Relaxed surfaces of Ti10Li4NaB24 (P6/mmm)

Miller indices refer to the conventional cell with roughly a = 6.1 Å, c = 24.7 Å. A slab's termination, or an adsorbate's site, needn't be the most stable one. Unless it was free, the lattice is the bulk crystal's, which may come from another functional.

A (11-23) slab (192 B, 32 Li, 8 Na and 80 Ti atoms), relaxed in r2SCAN with the first 116 atoms held:
312
Lattice="10.4833 0 0 5.2417 26.7844 0 0 0 26.2085" pbc="T T F"
B 1.747 0.441 11.016
B 3.494 0.442 11.017
B 6.989 0.442 11.017
B 8.736 0.441 11.016
Ti 5.242 18.625 11.134
Ti 10.483 18.625 11.134
Li 2.621 5.322 11.167
Li 7.863 5.322 11.167
B 6.115 23.683 11.348
B 9.61 23.683 11.348
B 11.357 23.683 11.348
B 14.851 23.683 11.348
Ti 7.863 15.083 11.467
Ti 13.104 15.083 11.467
Ti 5.242 1.956 11.562
Ti 10.483 1.953 11.561
B 6.989 20.141 11.681
B 8.736 20.141 11.681
B 12.231 20.141 11.681
B 13.978 20.141 11.681
Li 5.242 11.678 11.848
Li 10.483 11.718 11.862
Ti 7.863 25.199 11.895
Ti 13.104 25.199 11.895
B 4.368 16.598 12.012
B 6.115 16.598 12.012
B 9.61 16.598 12.012
B 11.357 16.598 12.012
B 1.746 3.444 12.098
B 3.494 3.443 12.098
B 6.989 3.443 12.098
B 8.738 3.444 12.098
Ti 5.242 21.655 12.226
Ti 10.483 21.655 12.226
B 3.496 13.082 12.354
B 6.987 13.082 12.354
B 8.736 13.084 12.355
B 12.231 13.084 12.355
B 6.115 26.713 12.44
B 9.61 26.713 12.44
B 11.357 26.713 12.44
B 14.851 26.713 12.44
Li 5.242 4.809 12.59
Li 10.483 4.849 12.604
Ti 7.863 18.112 12.558
Ti 13.104 18.112 12.558
B 6.989 23.17 12.772
B 8.736 23.17 12.772
B 12.231 23.17 12.772
B 13.978 23.17 12.772
Ti 5.242 14.573 12.891
Ti 10.483 14.571 12.89
Ti 2.621 1.443 12.986
Ti 7.863 1.443 12.986
B 4.368 19.628 13.104
B 6.115 19.628 13.104
B 9.61 19.628 13.104
B 11.357 19.628 13.104
Li 2.621 11.205 13.286
Li 7.863 11.205 13.286
Ti 5.242 24.686 13.318
Ti 10.483 24.686 13.318
B 3.494 16.085 13.436
B 6.989 16.085 13.436
B 8.736 16.085 13.436
B 12.231 16.085 13.436
B 0.873 2.932 13.521
B 4.369 2.931 13.523
B 6.115 2.931 13.523
B 9.61 2.932 13.521
Na 3.494 7.75 13.65
Na 6.989 7.75 13.65
Ti 7.863 21.143 13.65
Ti 13.104 21.143 13.65
B 4.369 12.57 13.776
B 6.115 12.57 13.776
B 9.61 12.569 13.779
B 11.356 12.569 13.779
B 6.989 26.2 13.864
B 8.736 26.2 13.864
B 12.231 26.2 13.864
B 13.978 26.2 13.864
Li 2.621 4.296 14.014
Li 7.863 4.296 14.014
Ti 5.242 17.599 13.981
Ti 10.483 17.599 13.981
B 6.115 22.657 14.195
B 9.61 22.657 14.195
B 11.357 22.657 14.195
B 14.851 22.657 14.195
Ti 7.863 14.058 14.314
Ti 13.104 14.058 14.314
Ti 5.242 0.927 14.408
Ti 10.483 0.93 14.409
B 6.989 19.115 14.528
B 8.736 19.115 14.528
B 12.231 19.115 14.528
B 13.978 19.115 14.528
Li 5.242 10.692 14.71
Li 10.483 10.652 14.695
Ti 7.863 24.173 14.742
Ti 13.104 24.173 14.742
B 1.747 2.417 14.945
B 3.496 2.419 14.946
B 6.987 2.419 14.946
B 8.736 2.417 14.945
B 4.368 15.572 14.86
B 6.115 15.572 14.86
B 9.61 15.572 14.86
B 11.357 15.572 14.86
Ti 5.242 20.63 15.073
Ti 10.483 20.63 15.073
B 3.494 12.058 15.202
B 6.989 12.058 15.202
B 8.738 12.056 15.201
B 12.229 12.056 15.201
Li 7.851 13.505 7.434
Li 13.116 13.505 7.434
B 4.462 21.7 7.551
B 6.021 21.7 7.551
Ti 5.242 26.754 7.736
Ti 10.483 26.757 7.73
Li 2.608 6.083 7.901
Li 7.875 6.083 7.901
B 7.098 18.139 7.883
B 13.869 18.139 7.883
B 8.652 18.166 7.881
B 12.315 18.166 7.881
B 4.485 4.946 8.025
B 5.999 4.946 8.025
B 9.727 4.92 8.007
B 11.24 4.92 8.007
Ti 7.839 23.215 8.039
Ti 13.128 23.215 8.039
Na 3.47 9.874 8.065
Na 7.014 9.874 8.065
B 1.776 1.373 8.185
B 3.465 1.374 8.183
B 7.018 1.374 8.183
B 8.707 1.373 8.185
B 4.459 14.632 8.179
B 6.024 14.632 8.179
B 9.703 14.599 8.175
B 11.264 14.599 8.175
Ti 5.242 19.676 8.295
Ti 10.483 19.675 8.329
B 9.627 24.745 8.505
B 11.339 24.745 8.505
B 6.105 24.777 8.525
B 14.862 24.777 8.525
Ti 7.874 16.152 8.636
Ti 13.093 16.152 8.636
Ti 5.242 2.903 8.686
Ti 10.483 2.897 8.689
B 7.051 21.181 8.757
B 13.916 21.181 8.757
B 8.768 21.254 8.86
B 12.199 21.254 8.86
Li 5.242 12.715 9.027
Li 10.483 12.681 9.036
B 4.377 17.631 9.108
B 6.106 17.631 9.108
B 9.623 17.639 9.118
B 11.344 17.639 9.118
Ti 7.863 26.195 9.061
Ti 13.103 26.195 9.061
B 1.761 4.479 9.204
B 3.478 4.485 9.209
B 7.006 4.485 9.209
B 8.722 4.479 9.204
Ti 5.242 22.743 9.393
Ti 10.483 22.693 9.392
B 3.491 14.128 9.473
B 6.992 14.128 9.473
B 8.731 14.119 9.473
B 12.236 14.119 9.473
B 0.878 0.94 9.594
B 4.364 0.939 9.591
B 6.119 0.939 9.591
B 9.606 0.94 9.594
Ti 7.877 19.184 9.744
Ti 13.09 19.184 9.744
Li 5.242 5.904 9.884
Li 10.483 5.854 9.853
B 6.987 24.209 9.918
B 8.743 24.203 9.912
B 12.224 24.203 9.912
B 13.98 24.209 9.918
Ti 2.622 2.438 10.097
Ti 7.862 2.438 10.097
Ti 5.242 15.606 10.088
Ti 10.483 15.613 10.083
B 4.367 20.661 10.238
B 6.117 20.661 10.238
B 9.609 20.674 10.25
B 11.357 20.674 10.25
Li 2.623 12.234 10.416
Li 7.86 12.234 10.416
Ti 5.242 25.709 10.501
Ti 10.483 25.696 10.486
B 3.492 17.117 10.576
B 6.991 17.117 10.576
B 8.736 17.12 10.583
B 12.231 17.12 10.583
B 0.866 3.944 10.664
B 4.375 3.947 10.662
B 6.108 3.947 10.662
B 9.617 3.944 10.664
Ti 7.86 22.182 10.794
Ti 13.107 22.182 10.794
Na 1.761 8.764 10.854
Na 8.722 8.764 10.854
B 4.375 13.592 10.931
B 6.109 13.592 10.931
B 9.616 13.592 10.929
B 11.351 13.592 10.929
B 6.114 25.678 15.276
B 9.61 25.678 15.276
B 11.357 25.678 15.276
B 14.852 25.678 15.276
Ti 7.866 17.088 15.407
Ti 13.101 17.088 15.407
Li 5.242 3.788 15.46
Li 10.483 3.775 15.481
B 6.99 22.143 15.633
B 8.735 22.145 15.638
B 12.232 22.145 15.638
B 13.977 22.143 15.633
Ti 5.242 13.578 15.732
Ti 10.483 13.563 15.719
Ti 2.622 0.394 15.779
Ti 7.861 0.394 15.779
B 4.367 18.594 15.956
B 6.116 18.594 15.956
B 9.609 18.605 15.969
B 11.358 18.605 15.969
Li 2.626 10.228 16.236
Li 7.857 10.228 16.236
Ti 5.242 23.662 16.193
Ti 10.483 23.668 16.193
B 3.503 15.084 16.296
B 6.981 15.084 16.296
B 8.74 15.078 16.29
B 12.227 15.078 16.29
B 0.883 1.865 16.402
B 4.359 1.877 16.408
B 6.124 1.877 16.408
B 9.6 1.865 16.402
Ti 7.849 20.085 16.467
Ti 13.118 20.085 16.467
Na 1.803 6.791 16.593
Na 8.68 6.791 16.593
B 4.367 11.631 16.68
B 6.117 11.631 16.68
B 9.61 11.616 16.673
B 11.357 11.616 16.673
B 6.987 25.152 16.705
B 8.736 25.151 16.704
B 12.231 25.151 16.704
B 13.979 25.152 16.705
Ti 10.483 16.544 16.799
Ti 5.242 16.587 16.807
Li 2.613 3.169 16.903
Li 7.87 3.169 16.903
Ti 2.618 13.123 17.124
Ti 7.865 13.123 17.124
B 4.382 21.626 17.096
B 6.102 21.626 17.096
B 9.621 21.638 17.106
B 11.345 21.638 17.106
Ti 5.242 26.664 17.231
Ti 10.483 26.659 17.23
B 3.526 18.018 17.348
B 6.958 18.018 17.348
B 8.678 18.091 17.449
B 12.289 18.091 17.449
Ti 7.855 23.159 17.614
Ti 13.112 23.159 17.614
B 1.783 1.224 17.743
B 3.457 1.228 17.744
B 7.026 1.228 17.744
B 8.7 1.224 17.743
B 9.62 14.527 17.685
B 11.347 14.527 17.685
B 4.387 14.56 17.702
B 6.097 14.56 17.702
Li 5.242 9.844 17.94
Li 10.483 9.838 17.934
Ti 5.242 19.593 17.87
Ti 10.483 19.598 17.905
B 8.664 11.237 18.091
B 12.303 11.237 18.091
B 3.423 11.252 18.102
B 7.06 11.252 18.102
B 6.081 24.704 18.11
B 9.642 24.701 18.108
B 11.324 24.701 18.108
B 14.886 24.704 18.11
Ti 7.885 16.07 18.174
Ti 13.082 16.07 18.174
B 7.079 21.098 18.331
B 8.627 21.127 18.328
B 12.34 21.127 18.328
B 13.888 21.098 18.331
Li 10.483 2.345 18.525
Ti 5.242 12.588 18.516
Ti 10.483 12.59 18.507
Li 5.242 2.3 18.554
Ti 7.864 26.117 18.573
Ti 13.103 26.117 18.573
B 9.704 17.575 18.66
B 11.263 17.575 18.66

A (11-23) slab (192 B, 32 Li, 8 Na and 80 Ti atoms), relaxed in r2SCAN with the first 118 atoms held:
312
Lattice="10.4833 0 0 5.2417 26.7844 0 0 0 26.0411" pbc="T T F"
B 0.874 1.98 10.849
B 4.368 1.98 10.849
B 6.115 1.98 10.849
B 9.61 1.98 10.849
Li 5.242 6.861 10.999
Li 10.483 6.9 11.013
Ti 7.863 20.163 10.967
Ti 13.104 20.163 10.967
B 6.989 25.221 11.181
B 8.736 25.221 11.181
B 12.231 25.221 11.181
B 13.978 25.221 11.181
Ti 5.242 16.625 11.3
Ti 10.483 16.622 11.299
Ti 2.621 3.495 11.395
Ti 7.863 3.495 11.395
B 4.368 21.68 11.513
B 6.115 21.68 11.513
B 9.61 21.68 11.513
B 11.357 21.68 11.513
Li 2.621 13.256 11.695
Li 7.863 13.256 11.695
Ti 5.242 26.738 11.727
Ti 10.483 26.738 11.727
B 6.989 18.137 11.845
B 8.736 18.137 11.845
B 12.231 18.137 11.845
B 13.978 18.137 11.845
B 4.369 4.983 11.932
B 6.115 4.983 11.932
B 9.61 4.983 11.93
B 11.356 4.983 11.93
Na 3.494 9.802 12.059
Na 6.989 9.802 12.059
Ti 7.863 23.194 12.059
Ti 13.104 23.194 12.059
B 4.369 14.621 12.185
B 6.115 14.621 12.185
B 9.61 14.62 12.188
B 11.356 14.62 12.188
B 1.747 1.467 12.273
B 3.494 1.467 12.273
B 6.989 1.467 12.273
B 8.736 1.467 12.273
Li 2.621 6.348 12.423
Li 7.863 6.348 12.423
Ti 5.242 19.65 12.39
Ti 10.483 19.651 12.39
B 6.115 24.708 12.604
B 9.61 24.708 12.604
B 11.357 24.708 12.604
B 14.851 24.708 12.604
Ti 7.863 16.109 12.723
Ti 13.104 16.109 12.723
Ti 5.242 2.979 12.817
Ti 10.483 2.982 12.818
B 6.989 21.167 12.937
B 8.736 21.167 12.937
B 12.231 21.167 12.937
B 13.978 21.167 12.937
Li 5.242 12.743 13.119
Li 10.483 12.704 13.104
Ti 7.863 26.225 13.151
Ti 13.104 26.225 13.151
B 4.368 17.624 13.269
B 6.115 17.624 13.269
B 9.61 17.624 13.269
B 11.357 17.624 13.269
B 1.747 4.469 13.354
B 3.496 4.47 13.355
B 6.987 4.47 13.355
B 8.736 4.469 13.354
Ti 5.242 22.681 13.482
Ti 10.483 22.681 13.482
B 3.494 14.11 13.611
B 6.989 14.11 13.611
B 8.738 14.108 13.61
B 12.229 14.108 13.61
B 0.874 0.954 13.696
B 4.368 0.954 13.696
B 6.115 0.954 13.696
B 9.61 0.954 13.696
Li 10.483 5.835 13.846
Ti 7.863 19.138 13.814
Ti 13.104 19.138 13.814
Li 5.242 5.874 13.86
B 6.989 24.195 14.028
B 8.736 24.196 14.028
B 12.231 24.196 14.028
B 13.978 24.195 14.028
Ti 5.242 15.596 14.146
Ti 10.483 15.599 14.148
Ti 2.621 2.469 14.242
Ti 7.863 2.469 14.242
B 4.368 20.654 14.36
B 6.115 20.654 14.36
B 9.61 20.654 14.36
B 11.357 20.654 14.36
Li 2.621 12.23 14.542
Li 7.863 12.23 14.542
Ti 5.242 25.712 14.574
Ti 10.483 25.712 14.574
B 3.494 17.111 14.692
B 6.989 17.111 14.692
B 8.736 17.111 14.692
B 12.231 17.111 14.692
B 0.873 3.957 14.779
B 4.369 3.958 14.777
B 6.115 3.958 14.777
B 9.61 3.957 14.779
Na 1.747 8.776 14.906
Na 8.736 8.776 14.906
Ti 7.863 22.168 14.906
Ti 13.104 22.168 14.906
B 4.369 13.595 15.035
B 6.115 13.595 15.035
B 9.61 13.596 15.033
B 11.356 13.596 15.033
Li 10.483 4.977 7.142
Li 10.483 15.025 7.28
Li 5.242 15.077 7.25
Ti 2.63 1.496 7.566
Ti 7.853 1.496 7.566
Li 5.242 7.58 7.663
B 4.46 19.717 7.717
B 6.023 19.717 7.717
B 9.702 19.717 7.717
B 11.265 19.717 7.717
B 1.826 6.449 7.838
B 8.658 6.449 7.838
B 3.346 6.509 7.853
B 7.138 6.509 7.853
Ti 5.242 24.759 7.911
Ti 10.483 24.753 7.91
B 0.851 2.915 8.002
B 4.396 2.905 8.016
B 6.088 2.905 8.016
B 9.633 2.915 8.002
B 3.404 16.15 8.005
B 7.079 16.15 8.005
B 8.645 16.151 8.01
B 12.322 16.151 8.01
Ti 7.862 21.205 8.156
Ti 13.105 21.205 8.156
B 7.001 26.264 8.334
B 8.724 26.262 8.334
B 12.243 26.262 8.334
B 13.966 26.264 8.334
Ti 2.626 4.436 8.517
Ti 7.857 4.436 8.517
Ti 5.242 17.703 8.465
Ti 10.483 17.702 8.464
B 6.101 22.8 8.686
B 9.624 22.8 8.686
B 11.343 22.8 8.686
B 14.866 22.8 8.686
Ti 5.242 0.94 8.89
Ti 10.483 0.948 8.889
Li 7.873 14.256 8.881
Li 13.094 14.256 8.881
B 7.001 19.177 8.946
B 8.724 19.177 8.946
B 12.242 19.177 8.946
B 13.966 19.177 8.946
B 4.377 6.005 9.013
B 6.106 6.005 9.013
Na 8.638 10.597 8.975
Na 12.329 10.597 8.975
B 9.633 5.994 9.06
B 11.333 5.994 9.06
Ti 7.862 24.232 9.214
Ti 13.105 24.232 9.214
B 4.374 15.654 9.303
B 6.11 15.654 9.303
B 9.615 15.666 9.308
B 11.352 15.666 9.308
B 1.742 2.476 9.419
B 3.496 2.473 9.424
B 6.988 2.473 9.424
B 8.742 2.476 9.419
Ti 5.242 20.741 9.57
Ti 10.483 20.741 9.57
Li 2.591 7.366 9.689
Li 7.893 7.366 9.689
B 6.119 25.742 9.755
B 9.606 25.741 9.755
B 11.361 25.741 9.755
B 14.848 25.742 9.755
Ti 5.242 3.979 9.915
Ti 10.483 3.978 9.945
Ti 7.862 17.152 9.918
Ti 13.105 17.152 9.918
B 6.986 22.212 10.071
B 8.739 22.211 10.07
B 12.227 22.211 10.07
B 13.981 22.212 10.071
Li 10.483 13.744 10.238
Ti 2.621 0.453 10.316
Ti 7.863 0.453 10.316
Li 5.242 13.748 10.262
B 4.37 18.659 10.411
B 6.114 18.659 10.411
B 9.611 18.659 10.411
B 11.355 18.659 10.411
B 1.753 5.476 10.499
B 3.489 5.478 10.489
B 6.994 5.478 10.489
B 8.731 5.476 10.499
Ti 5.242 23.724 10.648
Ti 10.483 23.724 10.648
B 3.489 15.132 10.761
B 6.994 15.132 10.761
B 8.732 15.136 10.764
B 12.234 15.136 10.764
B 1.747 0.433 15.109
B 3.494 0.433 15.109
B 6.989 0.433 15.109
B 8.736 0.433 15.109
Li 2.619 5.301 15.306
Li 7.864 5.301 15.306
Ti 5.242 18.625 15.261
Ti 10.483 18.625 15.26
Ti 7.862 15.101 15.549
Ti 13.104 15.101 15.549
B 6.114 23.686 15.467
B 9.611 23.685 15.467
B 11.356 23.685 15.467
B 14.852 23.686 15.467
Ti 5.242 1.933 15.612
Ti 10.483 1.932 15.611
B 6.99 20.14 15.794
B 8.735 20.14 15.794
B 12.232 20.14 15.794
B 13.976 20.14 15.794
Ti 7.862 25.205 16.027
Ti 13.104 25.205 16.027
Li 5.242 11.709 16.056
Li 10.483 11.749 16.075
B 4.363 16.614 16.132
B 6.121 16.614 16.132
B 9.604 16.615 16.132
B 11.363 16.615 16.132
B 1.736 3.406 16.234
B 3.505 3.402 16.234
B 6.978 3.402 16.234
B 8.748 3.406 16.234
Ti 5.242 21.644 16.295
Ti 10.483 21.643 16.295
B 3.496 13.15 16.506
B 6.988 13.15 16.506
B 8.739 13.155 16.506
B 12.227 13.155 16.506
B 6.115 26.694 16.537
B 9.609 26.693 16.537
B 11.358 26.693 16.537
B 14.851 26.694 16.537
Ti 7.863 18.082 16.631
Ti 13.104 18.082 16.631
Li 10.483 4.747 16.747
Li 5.242 4.728 16.756
B 7.001 23.178 16.935
B 8.724 23.178 16.935
B 12.243 23.178 16.935
B 13.965 23.178 16.935
Ti 5.242 14.654 16.961
Ti 10.483 14.657 16.957
Ti 2.621 1.421 17.063
Ti 7.863 1.421 17.063
B 4.379 19.631 17.259
B 6.104 19.631 17.259
B 9.621 19.632 17.26
B 11.345 19.632 17.26
Ti 5.242 24.708 17.443
Ti 10.483 24.706 17.442
B 3.479 16.047 17.514
B 7.004 16.047 17.514
B 8.72 16.048 17.513
B 12.246 16.048 17.513
B 0.836 2.77 17.575
B 4.405 2.758 17.573
B 6.078 2.758 17.573
B 9.648 2.77 17.575
Na 3.461 7.622 17.67
Na 7.022 7.622 17.67
Ti 7.862 21.127 17.733
Ti 13.104 21.127 17.733
Li 2.602 11.369 17.752
Li 7.881 11.369 17.752
B 4.442 12.763 17.913
B 6.041 12.763 17.913
B 9.683 12.782 17.926
B 11.283 12.782 17.926
B 7.023 26.247 17.939
B 8.702 26.247 17.94
B 12.264 26.247 17.94
B 13.944 26.247 17.939
Ti 5.242 17.608 18.049
Ti 10.483 17.608 18.048
B 4.471 22.675 18.163
B 6.013 22.675 18.163
B 9.712 22.673 18.163
B 11.255 22.673 18.163
Ti 7.863 14.119 18.339
Ti 13.104 14.119 18.339
Ti 5.242 0.874 18.409
Ti 10.483 0.88 18.41
Li 2.631 3.886 18.359
Li 7.853 3.886 18.359
B 7.084 19.114 18.497
B 8.641 19.114 18.496
B 12.326 19.114 18.496
B 13.883 19.114 18.497
